Relaxed structures from a DFT study of these cases:
- Si2H6 adsorbed on Si0.5Ge0.5(100)-(2×1), with one Cl on each dimer atom
- the reaction Cl* + Si2H6 → H* + SiH2(SiH3)Cl on Si0.5Ge0.5(100)-(2×1), with one Cl on each dimer atom
- the reaction Cl* + Si2H6 → SiH3* + SiH3Cl on Si0.5Ge0.5(100)-(2×1), with one Cl on each dimer atom
- the reaction Si2H6 → SiH2(SiH3)* + H* (opening one of the surface's Si-Ge bonds) on Si0.5Ge0.5(100)-(2×1), with one Cl on each dimer atom

They can include metastable forms and reference structures, such as a clean host or a free molecule. Learned potentials proposed many of the starting structures, and made any amorphous part.

A slab (Cl8Ge28H22Si30), relaxed in r2SCAN+rVV10 with the first 32 atoms held:
88
Lattice="11.0667 0 0 0 11.0667 0 0 0 30" pbc="T T F"
H 3.596 0.844 6.008
H 9.13 0.837 6.006
H 4.704 1.918 6.013
H 10.255 1.961 6.027
H 0.814 3.578 6.035
H 6.37 3.603 6.013
H 1.926 4.693 6.019
H 7.489 4.716 6.039
H 9.122 6.337 6.039
H 3.593 6.368 6
H 4.722 7.494 6.027
H 10.248 7.492 6.04
H 0.82 9.111 6.042
H 6.348 9.117 6.04
H 1.931 10.231 6.012
H 7.464 10.232 6.009
Ge 2.767 0 6.954
Ge 8.3 0 6.954
Si 0 2.767 6.954
Ge 5.533 2.767 6.954
Ge 2.767 5.533 6.954
Si 8.3 5.533 6.954
Si 0 8.3 6.954
Si 5.533 8.3 6.954
Si 1.383 1.383 8.337
Ge 6.917 1.383 8.337
Si 4.15 4.15 8.337
Ge 9.683 4.15 8.337
Si 1.383 6.917 8.337
Si 6.917 6.917 8.337
Ge 4.15 9.683 8.337
Ge 9.683 9.683 8.337
Si 2.725 2.805 9.668
Si 0.047 5.514 9.697
Ge 5.536 5.533 9.717
Ge 2.753 8.28 9.735
Si 8.258 8.301 9.682
Si 5.546 11.048 9.709
Ge 0.002 0.043 9.757
Ge 8.331 2.743 9.779
Ge 4.115 1.383 10.985
Ge 9.66 6.897 10.987
Si 1.366 4.127 11.12
Si 6.937 4.162 11.06
Si 1.401 9.701 11.06
Si 9.715 1.401 11.215
Ge 4.162 6.923 11.209
Ge 6.904 9.665 11.156
Ge 5.537 2.774 12.367
Si 8.281 5.538 12.372
Ge 11.054 8.32 12.366
Si 2.772 11.056 12.374
Si 0.034 2.768 12.564
Ge 2.728 5.492 12.591
Si 5.536 8.307 12.629
Ge 8.336 11.062 12.611
Si 1.437 1.298 13.819
Si 6.968 6.844 13.841
Si 4.104 9.768 13.85
Ge 6.833 1.416 13.926
Ge 4.219 4.098 13.932
Ge 9.654 4.229 13.863
Ge 1.295 6.964 13.922
Si 9.771 9.629 13.892
Si 5.017 0.445 15.131
Ge 3.27 2.181 15.112
Ge 7.76 3.325 15.131
Si 6.037 5.095 15.122
Ge 8.809 7.78 15.08
Ge 2.247 8.882 15.096
Si 0.481 10.611 15.07
Si 10.546 6.038 15.15
Cl 11.042 0.095 16.978
Cl 5.549 5.626 17.037
Cl 2.715 2.687 17.14
Cl 11.003 5.543 17.08
Cl 8.21 8.317 17.09
Cl 2.751 8.411 17.146
Cl 5.51 11.005 17.05
Cl 8.271 2.839 17.174
H 8.575 0.143 18.949
H 10.899 8.3 18.934
Si 10.757 9.182 20.118
H 7.578 9.324 20.071
H 0.806 10.162 20.121
Si 8.7 10.297 20.114
H 10.859 8.351 21.346
H 8.573 0.036 21.357

A slab (Cl8Ge28H22Si30), relaxed in r2SCAN+rVV10 with the first 32 atoms held:
88
Lattice="11.0667 0 0 0 11.0667 0 0 0 30" pbc="T T F"
H 3.596 0.844 6.008
H 9.13 0.837 6.006
H 4.704 1.918 6.013
H 10.255 1.961 6.027
H 0.814 3.578 6.035
H 6.37 3.603 6.013
H 1.926 4.693 6.019
H 7.489 4.716 6.039
H 9.122 6.337 6.039
H 3.593 6.368 6
H 4.722 7.494 6.027
H 10.248 7.492 6.04
H 0.82 9.111 6.042
H 6.348 9.117 6.04
H 1.931 10.231 6.012
H 7.464 10.232 6.009
Ge 2.767 0 6.954
Ge 8.3 0 6.954
Si 0 2.767 6.954
Ge 5.533 2.767 6.954
Ge 2.767 5.533 6.954
Si 8.3 5.533 6.954
Si 0 8.3 6.954
Si 5.533 8.3 6.954
Si 1.383 1.383 8.337
Ge 6.917 1.383 8.337
Si 4.15 4.15 8.337
Ge 9.683 4.15 8.337
Si 1.383 6.917 8.337
Si 6.917 6.917 8.337
Ge 4.15 9.683 8.337
Ge 9.683 9.683 8.337
Si 2.725 2.805 9.667
Si 0.047 5.513 9.697
Ge 5.537 5.532 9.717
Ge 2.753 8.28 9.735
Si 8.258 8.301 9.681
Si 5.546 11.048 9.709
Ge 0.001 0.044 9.757
Ge 8.331 2.744 9.78
Ge 4.115 1.384 10.985
Ge 9.658 6.896 10.986
Si 1.366 4.126 11.12
Si 6.937 4.163 11.063
Si 1.4 9.702 11.058
Si 9.714 1.401 11.216
Ge 4.164 6.923 11.208
Ge 6.905 9.665 11.156
Ge 5.538 2.773 12.369
Si 8.28 5.541 12.376
Ge 11.052 8.32 12.362
Si 2.77 11.058 12.372
Si 0.034 2.766 12.565
Ge 2.73 5.491 12.588
Si 5.538 8.306 12.629
Ge 8.337 11.061 12.614
Si 1.435 1.296 13.821
Si 6.969 6.846 13.85
Si 4.104 9.77 13.842
Ge 6.832 1.414 13.93
Ge 4.219 4.099 13.933
Ge 9.654 4.229 13.864
Ge 1.293 6.962 13.913
Si 9.772 9.626 13.892
Si 5.011 0.445 15.131
Ge 3.268 2.184 15.111
Ge 7.761 3.324 15.132
Si 6.038 5.094 15.126
Si 10.55 6.036 15.15
Ge 8.813 7.78 15.091
Ge 2.249 8.876 15.083
Si 0.481 10.607 15.073
Cl 11.036 0.083 16.982
Cl 5.564 5.621 17.045
Cl 2.71 2.695 17.136
Cl 11.016 5.542 17.078
Cl 8.262 8.326 17.11
Cl 2.79 8.361 17.115
Cl 5.481 10.999 17.054
Cl 8.273 2.843 17.176
H 0.098 8.304 18.98
H 2.53 0.084 19.06
Si 0.226 9.214 20.145
H 10.218 10.238 20.069
H 3.404 9.223 20.221
Si 2.325 10.244 20.216
H 0.026 8.423 21.388
H 2.433 11.041 21.466

A slab (Cl8Ge28H22Si30), relaxed in r2SCAN+rVV10 with the first 32 atoms held:
88
Lattice="11.0667 0 0 0 11.0667 0 0 0 30" pbc="T T F"
H 3.596 0.844 6.008
H 9.13 0.837 6.006
H 4.704 1.918 6.013
H 10.255 1.961 6.027
H 0.814 3.578 6.035
H 6.37 3.603 6.013
H 1.926 4.693 6.019
H 7.489 4.716 6.039
H 9.122 6.337 6.039
H 3.593 6.368 6
H 4.722 7.494 6.027
H 10.248 7.492 6.04
H 0.82 9.111 6.042
H 6.348 9.117 6.04
H 1.931 10.231 6.012
H 7.464 10.232 6.009
Ge 2.767 0 6.954
Ge 8.3 0 6.954
Si 0 2.767 6.954
Ge 5.533 2.767 6.954
Ge 2.767 5.533 6.954
Si 8.3 5.533 6.954
Si 0 8.3 6.954
Si 5.533 8.3 6.954
Si 1.383 1.383 8.337
Ge 6.917 1.383 8.337
Si 4.15 4.15 8.337
Ge 9.683 4.15 8.337
Si 1.383 6.917 8.337
Si 6.917 6.917 8.337
Ge 4.15 9.683 8.337
Ge 9.683 9.683 8.337
Si 2.724 2.804 9.671
Si 0.047 5.514 9.696
Ge 5.539 5.53 9.714
Ge 2.753 8.28 9.735
Si 8.258 8.306 9.684
Si 5.546 11.047 9.709
Ge 0 0.044 9.756
Ge 8.332 2.741 9.78
Ge 4.118 1.382 10.988
Ge 9.659 6.897 10.983
Si 1.359 4.123 11.122
Si 6.936 4.161 11.06
Si 1.398 9.702 11.057
Si 9.714 1.397 11.219
Ge 4.168 6.922 11.203
Ge 6.908 9.674 11.163
Ge 5.546 2.765 12.371
Si 8.281 5.539 12.367
Ge 11.051 8.322 12.361
Si 2.768 11.056 12.371
Ge 8.335 0.007 12.633
Si 0.022 2.767 12.573
Ge 2.735 5.487 12.577
Si 5.544 8.304 12.624
Si 1.433 1.296 13.822
Si 6.974 6.841 13.84
Si 4.112 9.768 13.834
Ge 4.223 4.095 13.919
Ge 9.615 4.215 13.867
Ge 1.305 6.962 13.899
Si 9.771 9.624 13.9
Ge 6.858 1.461 13.963
Si 5.023 0.449 15.108
Ge 3.273 2.182 15.103
Si 6.052 5.074 15.1
Si 10.562 6.02 15.113
Ge 8.823 7.761 15.085
Ge 2.262 8.87 15.08
Si 0.495 10.592 15.065
Ge 7.784 3.333 15.256
Cl 0.022 0.022 17.003
Cl 11.057 5.493 17.035
Cl 5.478 5.663 16.99
Cl 5.479 10.974 17.036
Cl 2.735 2.67 17.144
Cl 8.288 8.232 17.133
Cl 2.747 8.391 17.134
Si 8.246 3.12 17.593
H 9.54 2.435 17.796
H 8.275 4.493 18.143
H 7.133 2.349 18.2
H 8.402 10.974 18.495
Si 8.034 11.04 19.923
H 6.571 0.127 20.073
H 8.736 1.098 20.58
Cl 8.607 9.286 20.821

A slab (Cl8Ge28H22Si30), relaxed in r2SCAN+rVV10 with the first 32 atoms held:
88
Lattice="11.0667 0 0 0 11.0667 0 0 0 30" pbc="T T F"
H 3.596 0.844 6.008
H 9.13 0.837 6.006
H 4.704 1.918 6.013
H 10.255 1.961 6.027
H 0.814 3.578 6.035
H 6.37 3.603 6.013
H 1.926 4.693 6.019
H 7.489 4.716 6.039
H 9.122 6.337 6.039
H 3.593 6.368 6
H 4.722 7.494 6.027
H 10.248 7.492 6.04
H 0.82 9.111 6.042
H 6.348 9.117 6.04
H 1.931 10.231 6.012
H 7.464 10.232 6.009
Ge 2.767 0 6.954
Ge 8.3 0 6.954
Si 0 2.767 6.954
Ge 5.533 2.767 6.954
Ge 2.767 5.533 6.954
Si 8.3 5.533 6.954
Si 0 8.3 6.954
Si 5.533 8.3 6.954
Si 1.383 1.383 8.337
Ge 6.917 1.383 8.337
Si 4.15 4.15 8.337
Ge 9.683 4.15 8.337
Si 1.383 6.917 8.337
Si 6.917 6.917 8.337
Ge 4.15 9.683 8.337
Ge 9.683 9.683 8.337
Si 2.725 2.805 9.668
Si 0.047 5.514 9.697
Ge 5.536 5.533 9.717
Ge 2.752 8.28 9.735
Si 8.258 8.301 9.682
Si 5.546 11.048 9.709
Ge 0.001 0.044 9.757
Ge 8.331 2.743 9.779
Ge 4.115 1.383 10.985
Ge 9.66 6.897 10.988
Si 1.365 4.127 11.121
Si 6.937 4.162 11.06
Si 1.4 9.701 11.059
Si 9.714 1.401 11.215
Ge 4.162 6.923 11.208
Ge 6.903 9.664 11.156
Ge 5.537 2.774 12.367
Si 8.28 5.538 12.374
Ge 11.054 8.321 12.366
Si 2.771 11.056 12.373
Si 0.033 2.768 12.564
Ge 2.727 5.493 12.591
Si 5.535 8.307 12.629
Ge 8.335 11.062 12.611
Si 1.435 1.297 13.817
Si 6.966 6.843 13.842
Si 4.102 9.768 13.848
Ge 6.832 1.416 13.926
Ge 4.219 4.098 13.932
Ge 9.653 4.228 13.866
Ge 1.294 6.964 13.923
Si 9.77 9.629 13.892
Si 5.014 0.446 15.128
Ge 3.268 2.182 15.11
Ge 7.761 3.322 15.135
Si 6.037 5.093 15.125
Ge 8.808 7.779 15.079
Ge 2.245 8.883 15.095
Si 0.478 10.613 15.07
Si 10.546 6.038 15.152
Cl 11.044 0.107 16.976
Cl 5.55 5.624 17.04
Cl 5.501 11.008 17.049
Cl 2.713 2.689 17.137
Cl 10.996 5.552 17.086
Cl 8.219 8.322 17.089
Cl 2.756 8.406 17.142
Cl 8.273 2.83 17.176
H 0.014 8.554 18.919
H 8.115 10.823 18.986
H 10.048 0.846 19.921
Si 10.261 8.746 20.14
Si 9.103 10.779 20.093
H 9.308 7.613 20.263
H 0.095 8.73 21.322
H 8.381 10.967 21.378

A slab (Cl8Ge28H22Si30), relaxed in r2SCAN+rVV10 with the first 32 atoms held:
88
Lattice="11.0667 0 0 0 11.0667 0 0 0 30" pbc="T T F"
H 3.596 0.844 6.008
H 9.13 0.837 6.006
H 4.704 1.918 6.013
H 10.255 1.961 6.027
H 0.814 3.578 6.035
H 6.37 3.603 6.013
H 1.926 4.693 6.019
H 7.489 4.716 6.039
H 9.122 6.337 6.039
H 3.593 6.368 6
H 4.722 7.494 6.027
H 10.248 7.492 6.04
H 0.82 9.111 6.042
H 6.348 9.117 6.04
H 1.931 10.231 6.012
H 7.464 10.232 6.009
Ge 2.767 0 6.954
Ge 8.3 0 6.954
Si 0 2.767 6.954
Ge 5.533 2.767 6.954
Ge 2.767 5.533 6.954
Si 8.3 5.533 6.954
Si 0 8.3 6.954
Si 5.533 8.3 6.954
Si 1.383 1.383 8.337
Ge 6.917 1.383 8.337
Si 4.15 4.15 8.337
Ge 9.683 4.15 8.337
Si 1.383 6.917 8.337
Si 6.917 6.917 8.337
Ge 4.15 9.683 8.337
Ge 9.683 9.683 8.337
Si 2.722 2.805 9.668
Si 0.048 5.514 9.698
Ge 5.539 5.532 9.715
Ge 2.753 8.28 9.734
Si 8.259 8.302 9.684
Si 5.547 11.045 9.71
Ge 0 0.045 9.756
Ge 8.331 2.743 9.778
Ge 4.114 1.382 10.981
Ge 9.659 6.895 10.989
Si 1.363 4.125 11.126
Si 6.939 4.163 11.06
Si 1.4 9.702 11.055
Si 9.713 1.401 11.216
Ge 4.165 6.922 11.204
Ge 6.907 9.666 11.162
Ge 5.537 2.771 12.358
Si 8.285 5.534 12.377
Ge 11.054 8.323 12.362
Si 2.771 11.054 12.368
Ge 8.332 0.007 12.62
Si 0.022 2.771 12.573
Ge 2.737 5.49 12.587
Si 5.542 8.297 12.63
Si 1.433 1.298 13.813
Si 6.973 6.831 13.849
Si 4.11 9.766 13.838
Ge 6.846 1.456 13.932
Ge 4.237 4.102 13.926
Ge 9.621 4.212 13.884
Ge 1.298 6.961 13.909
Si 9.773 9.635 13.891
Si 5.018 0.457 15.103
Ge 3.271 2.188 15.087
Si 6.076 5.057 15.128
Si 10.546 6.037 15.132
Ge 8.814 7.784 15.076
Ge 2.258 8.872 15.083
Si 0.496 10.6 15.065
Ge 7.792 3.291 15.249
Cl 0.039 0.052 17.002
Cl 5.529 5.648 17.022
Cl 5.447 11.02 17.048
Cl 2.719 2.698 17.121
Cl 11.007 5.592 17.084
Cl 8.262 8.331 17.101
Cl 2.754 8.394 17.134
H 8.216 1.133 17.533
Si 8.349 2.604 17.475
H 9.749 3.005 17.739
H 7.42 3.265 18.42
H 0.679 2.482 19.424
H 9.574 1.673 20.135
H 10.091 4.035 20.294
Si 10.644 2.667 20.391
Cl 0.296 2.374 22.288

A slab (Cl8Ge28H22Si30), relaxed in r2SCAN+rVV10 with the first 32 atoms held:
88
Lattice="11.0667 0 0 0 11.0667 0 0 0 30" pbc="T T F"
H 3.596 0.844 6.008
H 9.13 0.837 6.006
H 4.704 1.918 6.013
H 10.255 1.961 6.027
H 0.814 3.578 6.035
H 6.37 3.603 6.013
H 1.926 4.693 6.019
H 7.489 4.716 6.039
H 9.122 6.337 6.039
H 3.593 6.368 6
H 4.722 7.494 6.027
H 10.248 7.492 6.04
H 0.82 9.111 6.042
H 6.348 9.117 6.04
H 1.931 10.231 6.012
H 7.464 10.232 6.009
Ge 2.767 0 6.954
Ge 8.3 0 6.954
Si 0 2.767 6.954
Ge 5.533 2.767 6.954
Ge 2.767 5.533 6.954
Si 8.3 5.533 6.954
Si 0 8.3 6.954
Si 5.533 8.3 6.954
Si 1.383 1.383 8.337
Ge 6.917 1.383 8.337
Si 4.15 4.15 8.337
Ge 9.683 4.15 8.337
Si 1.383 6.917 8.337
Si 6.917 6.917 8.337
Ge 4.15 9.683 8.337
Ge 9.683 9.683 8.337
Si 2.725 2.804 9.668
Si 0.047 5.514 9.696
Ge 5.537 5.533 9.718
Ge 2.753 8.28 9.734
Si 8.258 8.302 9.682
Si 5.546 11.048 9.709
Ge 0.001 0.044 9.757
Ge 8.33 2.743 9.779
Ge 4.114 1.382 10.987
Ge 9.661 6.897 10.985
Si 1.365 4.126 11.12
Si 6.937 4.163 11.062
Si 1.4 9.7 11.058
Si 9.713 1.4 11.216
Ge 4.163 6.923 11.208
Ge 6.904 9.666 11.156
Ge 5.537 2.773 12.368
Si 8.283 5.54 12.373
Ge 11.053 8.321 12.364
Si 2.769 11.054 12.373
Si 0.032 2.767 12.563
Ge 2.727 5.493 12.588
Si 5.537 8.309 12.629
Ge 8.336 11.061 12.615
Si 1.432 1.294 13.816
Si 6.972 6.848 13.841
Si 4.103 9.769 13.849
Ge 6.832 1.416 13.931
Ge 4.217 4.101 13.93
Ge 9.655 4.229 13.864
Ge 1.294 6.965 13.917
Si 9.773 9.628 13.893
Si 5.01 0.449 15.131
Ge 3.263 2.184 15.102
Ge 7.759 3.328 15.133
Si 6.038 5.098 15.113
Ge 8.814 7.779 15.089
Ge 2.247 8.879 15.093
Si 0.48 10.608 15.076
Si 10.552 6.036 15.151
Cl 11.046 0.067 16.99
Cl 5.554 5.651 17.024
Cl 2.664 2.685 17.12
Cl 11.024 5.54 17.077
Cl 8.254 8.321 17.106
Cl 2.751 8.391 17.138
Cl 5.485 11.013 17.055
Cl 8.265 2.863 17.182
H 2.973 5.644 18.856
H 5.325 2.765 19.018
H 1.972 3.809 20.054
H 6.259 4.683 20.145
Si 3.086 4.792 20.067
Si 5.15 3.695 20.16
H 2.932 5.657 21.265
H 5.233 2.917 21.424

A slab (Cl7Ge28H19Si29), relaxed in r2SCAN+rVV10 with the first 32 atoms held:
83
Lattice="11.0667 0 0 0 11.0667 0 0 0 30" pbc="T T F"
H 3.596 0.844 6.008
H 9.13 0.837 6.006
H 4.704 1.918 6.013
H 10.255 1.961 6.027
H 0.814 3.578 6.035
H 6.37 3.603 6.013
H 1.926 4.693 6.019
H 7.489 4.716 6.039
H 9.122 6.337 6.039
H 3.593 6.368 6
H 4.722 7.494 6.027
H 10.248 7.492 6.04
H 0.82 9.111 6.042
H 6.348 9.117 6.04
H 1.931 10.231 6.012
H 7.464 10.232 6.009
Ge 2.767 0 6.954
Ge 8.3 0 6.954
Si 0 2.767 6.954
Ge 5.533 2.767 6.954
Ge 2.767 5.533 6.954
Si 8.3 5.533 6.954
Si 0 8.3 6.954
Si 5.533 8.3 6.954
Si 1.383 1.383 8.337
Ge 6.917 1.383 8.337
Si 4.15 4.15 8.337
Ge 9.683 4.15 8.337
Si 1.383 6.917 8.337
Si 6.917 6.917 8.337
Ge 4.15 9.683 8.337
Ge 9.683 9.683 8.337
Si 2.724 2.804 9.671
Si 0.047 5.514 9.696
Ge 5.538 5.531 9.714
Ge 2.753 8.28 9.735
Si 8.258 8.305 9.684
Si 5.546 11.047 9.708
Ge 0 0.044 9.756
Ge 8.332 2.742 9.78
Ge 4.117 1.381 10.987
Ge 9.658 6.896 10.983
Si 1.359 4.123 11.123
Si 6.936 4.161 11.06
Si 1.399 9.703 11.056
Si 9.714 1.399 11.218
Ge 4.167 6.921 11.204
Ge 6.907 9.674 11.162
Ge 5.545 2.765 12.368
Si 8.281 5.539 12.368
Ge 11.052 8.321 12.359
Si 2.768 11.056 12.372
Ge 8.333 0.009 12.63
Si 0.022 2.768 12.575
Ge 2.734 5.486 12.579
Si 5.543 8.304 12.623
Si 1.432 1.296 13.824
Si 6.972 6.841 13.84
Si 4.112 9.769 13.836
Ge 4.223 4.093 13.918
Ge 9.615 4.216 13.87
Ge 1.303 6.962 13.901
Si 9.771 9.625 13.894
Ge 6.857 1.461 13.959
Si 5.028 0.447 15.112
Ge 3.275 2.179 15.104
Si 6.053 5.071 15.097
Si 10.558 6.023 15.117
Ge 8.82 7.767 15.083
Ge 2.26 8.871 15.08
Si 0.491 10.592 15.065
Ge 7.783 3.329 15.255
Cl 0.007 0.017 17.001
Cl 11.046 5.502 17.043
Cl 5.481 5.662 16.987
Cl 5.497 10.969 17.035
Cl 2.731 2.671 17.143
Cl 8.28 8.276 17.12
Cl 2.746 8.393 17.134
Si 8.208 3.092 17.595
H 9.477 2.364 17.816
H 8.284 4.465 18.143
H 7.06 2.364 18.182

A slab (Cl8Ge28H22Si30), relaxed in r2SCAN+rVV10 with the first 32 atoms held:
88
Lattice="11.0667 0 0 0 11.0667 0 0 0 30" pbc="T T F"
H 3.596 0.844 6.008
H 9.13 0.837 6.005
H 4.704 1.918 6.013
H 10.255 1.961 6.027
H 0.814 3.578 6.035
H 6.37 3.603 6.013
H 1.926 4.693 6.019
H 7.489 4.716 6.039
H 9.122 6.337 6.039
H 3.593 6.368 6
H 4.722 7.494 6.027
H 10.248 7.492 6.04
H 0.82 9.111 6.042
H 6.348 9.117 6.04
H 1.931 10.231 6.012
H 7.464 10.232 6.009
Ge 2.767 0 6.954
Ge 8.3 0 6.954
Si 0 2.767 6.954
Ge 5.533 2.767 6.954
Ge 2.767 5.533 6.954
Si 8.3 5.533 6.954
Si 0 8.3 6.954
Si 5.533 8.3 6.954
Si 1.383 1.383 8.337
Ge 6.917 1.383 8.337
Si 4.15 4.15 8.337
Ge 9.683 4.15 8.337
Si 1.383 6.917 8.337
Si 6.917 6.917 8.337
Ge 4.15 9.683 8.337
Ge 9.683 9.683 8.337
Si 2.729 2.802 9.662
Si 0.049 5.517 9.694
Ge 5.548 5.537 9.718
Ge 2.738 8.293 9.743
Si 8.256 8.302 9.689
Si 5.549 11.043 9.711
Ge 0.004 0.024 9.756
Ge 8.322 2.753 9.771
Ge 4.111 1.375 10.98
Ge 9.666 6.899 10.993
Si 1.374 4.13 11.104
Si 6.949 4.176 11.077
Si 1.371 9.681 11.105
Si 9.69 1.38 11.173
Ge 4.197 6.964 11.186
Ge 6.9 9.66 11.17
Ge 5.537 2.773 12.353
Si 8.321 5.541 12.398
Ge 11 8.304 12.447
Si 2.777 11.041 12.377
Si 0.025 2.721 12.485
Ge 2.77 5.526 12.523
Ge 8.321 0.008 12.613
Si 5.548 8.318 12.675
Si 1.405 1.29 13.762
Ge 9.676 4.127 13.808
Ge 6.79 1.407 13.936
Ge 4.223 4.137 13.878
Si 7.011 6.834 13.873
Ge 1.373 6.957 13.898
Si 4.114 9.813 13.905
Si 9.697 9.645 13.959
Ge 3.188 2.271 15.019
Ge 7.767 3.293 15.109
Si 6.05 5.076 15.107
Si 10.856 5.704 15.115
Ge 2.246 8.9 15.104
Si 0.466 10.63 15.065
Si 4.92 0.574 15.179
H 9.775 6.711 15.311
Ge 8.32 8.212 15.369
Cl 6.45 9.23 16.05
Cl 0.077 0.207 16.976
Cl 2.634 2.824 17.035
Cl 0.283 5.105 17.002
Cl 5.555 5.601 17.031
Cl 8.318 2.735 17.129
Cl 5.113 0.6 17.229
Cl 2.751 8.43 17.16
H 10.703 8.068 17.402
Si 9.23 8.148 17.59
H 8.871 9.51 18.059
H 8.409 5.195 18.533
Si 8.426 6.558 19.102
H 7.069 6.962 19.541
H 9.356 6.609 20.26

A slab (Cl8Ge28H22Si30), relaxed in r2SCAN+rVV10 with the first 32 atoms held:
88
Lattice="11.0667 0 0 0 11.0667 0 0 0 30" pbc="T T F"
H 3.596 0.844 6.008
H 9.13 0.837 6.005
H 4.705 1.918 6.013
H 10.255 1.961 6.027
H 0.814 3.578 6.035
H 6.37 3.603 6.013
H 1.926 4.693 6.019
H 7.489 4.716 6.039
H 9.122 6.337 6.039
H 3.593 6.367 6
H 4.722 7.495 6.027
H 10.248 7.492 6.04
H 0.82 9.111 6.042
H 6.348 9.117 6.04
H 1.931 10.231 6.012
H 7.464 10.232 6.009
Ge 2.767 0 6.954
Ge 8.3 0 6.954
Si 0 2.767 6.954
Ge 5.533 2.767 6.954
Ge 2.767 5.533 6.954
Si 8.3 5.533 6.954
Si 0 8.3 6.954
Si 5.533 8.3 6.954
Si 1.383 1.383 8.337
Ge 6.917 1.383 8.337
Si 4.15 4.15 8.337
Ge 9.683 4.15 8.337
Si 1.383 6.917 8.337
Si 6.917 6.917 8.337
Ge 4.15 9.683 8.337
Ge 9.683 9.683 8.337
Si 2.725 2.806 9.668
Si 0.046 5.514 9.698
Ge 5.537 5.532 9.718
Ge 2.752 8.279 9.735
Si 8.259 8.301 9.681
Si 5.546 11.049 9.709
Ge 0.001 0.044 9.757
Ge 8.33 2.743 9.78
Ge 4.115 1.385 10.985
Ge 9.658 6.898 10.986
Si 1.365 4.128 11.12
Si 6.938 4.163 11.064
Si 1.399 9.701 11.058
Si 9.714 1.402 11.215
Ge 4.164 6.923 11.208
Ge 6.904 9.665 11.155
Ge 5.536 2.775 12.369
Si 8.282 5.542 12.376
Ge 11.052 8.321 12.363
Si 2.771 11.057 12.37
Si 0.033 2.767 12.564
Ge 2.73 5.492 12.589
Si 5.538 8.306 12.629
Ge 8.337 11.061 12.613
Si 1.436 1.297 13.818
Si 6.97 6.848 13.849
Si 4.104 9.771 13.842
Ge 6.832 1.415 13.927
Ge 4.218 4.1 13.936
Ge 9.653 4.228 13.865
Ge 1.292 6.964 13.914
Si 9.774 9.628 13.892
Si 5.011 0.446 15.129
Ge 3.266 2.183 15.112
Ge 7.761 3.324 15.134
Si 6.038 5.095 15.125
Si 10.55 6.037 15.15
Ge 8.813 7.782 15.092
Ge 2.248 8.88 15.085
Si 0.479 10.612 15.075
Cl 11.03 0.102 16.978
Cl 5.559 5.619 17.044
Cl 5.489 11 17.05
Cl 2.701 2.684 17.138
Cl 11.022 5.545 17.076
Cl 8.252 8.324 17.111
Cl 2.79 8.358 17.114
Cl 8.28 2.842 17.175
H 10.961 8.543 18.896
H 2.78 10.919 19.124
H 0.793 0.826 20.083
Si 0.689 8.714 20.138
H 1.676 7.608 20.225
Si 1.776 10.784 20.209
H 10.835 8.607 21.3
H 2.467 10.929 21.517

A slab (Cl8Ge28H22Si30), relaxed in r2SCAN+rVV10 with the first 32 atoms held:
88
Lattice="11.0667 0 0 0 11.0667 0 0 0 30" pbc="T T F"
H 3.596 0.844 6.008
H 9.13 0.837 6.006
H 4.704 1.918 6.013
H 10.255 1.961 6.027
H 0.814 3.578 6.035
H 6.37 3.603 6.013
H 1.926 4.693 6.019
H 7.489 4.716 6.039
H 9.122 6.337 6.039
H 3.593 6.368 6
H 4.722 7.494 6.027
H 10.248 7.492 6.04
H 0.82 9.111 6.042
H 6.348 9.117 6.04
H 1.931 10.231 6.012
H 7.464 10.232 6.009
Ge 2.767 0 6.954
Ge 8.3 0 6.954
Si 0 2.767 6.954
Ge 5.533 2.767 6.954
Ge 2.767 5.533 6.954
Si 8.3 5.533 6.954
Si 0 8.3 6.954
Si 5.533 8.3 6.954
Si 1.383 1.383 8.337
Ge 6.917 1.383 8.337
Si 4.15 4.15 8.337
Ge 9.683 4.15 8.337
Si 1.383 6.917 8.337
Si 6.917 6.917 8.337
Ge 4.15 9.683 8.337
Ge 9.683 9.683 8.337
Si 2.724 2.804 9.671
Si 0.046 5.514 9.696
Ge 5.539 5.53 9.714
Ge 2.752 8.28 9.735
Si 8.258 8.306 9.684
Si 5.546 11.047 9.709
Ge -0.001 0.044 9.756
Ge 8.332 2.741 9.78
Ge 4.118 1.382 10.988
Ge 9.658 6.897 10.983
Si 1.358 4.123 11.122
Si 6.935 4.16 11.06
Si 1.397 9.702 11.056
Si 9.714 1.397 11.219
Ge 4.168 6.922 11.202
Ge 6.908 9.675 11.163
Ge 5.546 2.765 12.371
Si 8.281 5.539 12.367
Ge 11.051 8.322 12.361
Si 2.767 11.056 12.371
Ge 8.334 0.008 12.633
Si 0.021 2.767 12.573
Ge 2.734 5.487 12.576
Si 5.543 8.304 12.623
Si 1.431 1.296 13.822
Si 6.972 6.841 13.839
Si 4.11 9.768 13.834
Ge 4.222 4.095 13.918
Ge 9.615 4.216 13.868
Ge 1.305 6.961 13.899
Si 9.771 9.624 13.899
Ge 6.858 1.461 13.964
Si 5.023 0.449 15.107
Ge 3.273 2.181 15.101
Si 6.051 5.074 15.099
Si 10.561 6.02 15.114
Ge 8.822 7.761 15.083
Ge 2.262 8.869 15.081
Si 0.496 10.59 15.065
Ge 7.782 3.334 15.257
Cl 0.023 0.018 17.003
Cl 11.053 5.501 17.039
Cl 5.477 5.662 16.99
Cl 5.475 10.971 17.035
Cl 2.734 2.67 17.143
Cl 8.289 8.229 17.131
Cl 2.747 8.387 17.134
Si 8.247 3.124 17.594
H 9.54 2.435 17.795
H 8.284 4.498 18.143
H 7.135 2.357 18.206
H 8.389 10.984 18.455
Si 8.036 11.041 19.887
H 6.576 0.132 20.054
H 8.751 1.092 20.543
Cl 8.618 9.279 20.762
